Relaxed surfaces of LaOF (R-3m)

Miller indices refer to the conventional cell with roughly a = 4.1 Å, c = 20.3 Å. A slab's termination, or an adsorbate's site, needn't be the most stable one. Unless it was free, the lattice is the bulk crystal's, which may come from another functional.

A (0001) slab (4 F, 4 La and 4 O atoms), relaxed in r2SCAN:
12
Lattice="4.0488 0 0 -2.0244 3.5063 0 0 0 27.6124" pbc="T T F"
F 0 0 7.88
La 2.024 1.169 8.932
O 0 2.338 9.578
O 2.024 1.169 11.306
La 0 2.338 11.952
F 0 0 13.044
F 0 2.338 14.568
La 0 0 15.661
O 2.024 1.169 16.306
O 0 0 18.035
La 2.024 1.169 18.681
F 0 2.338 19.733
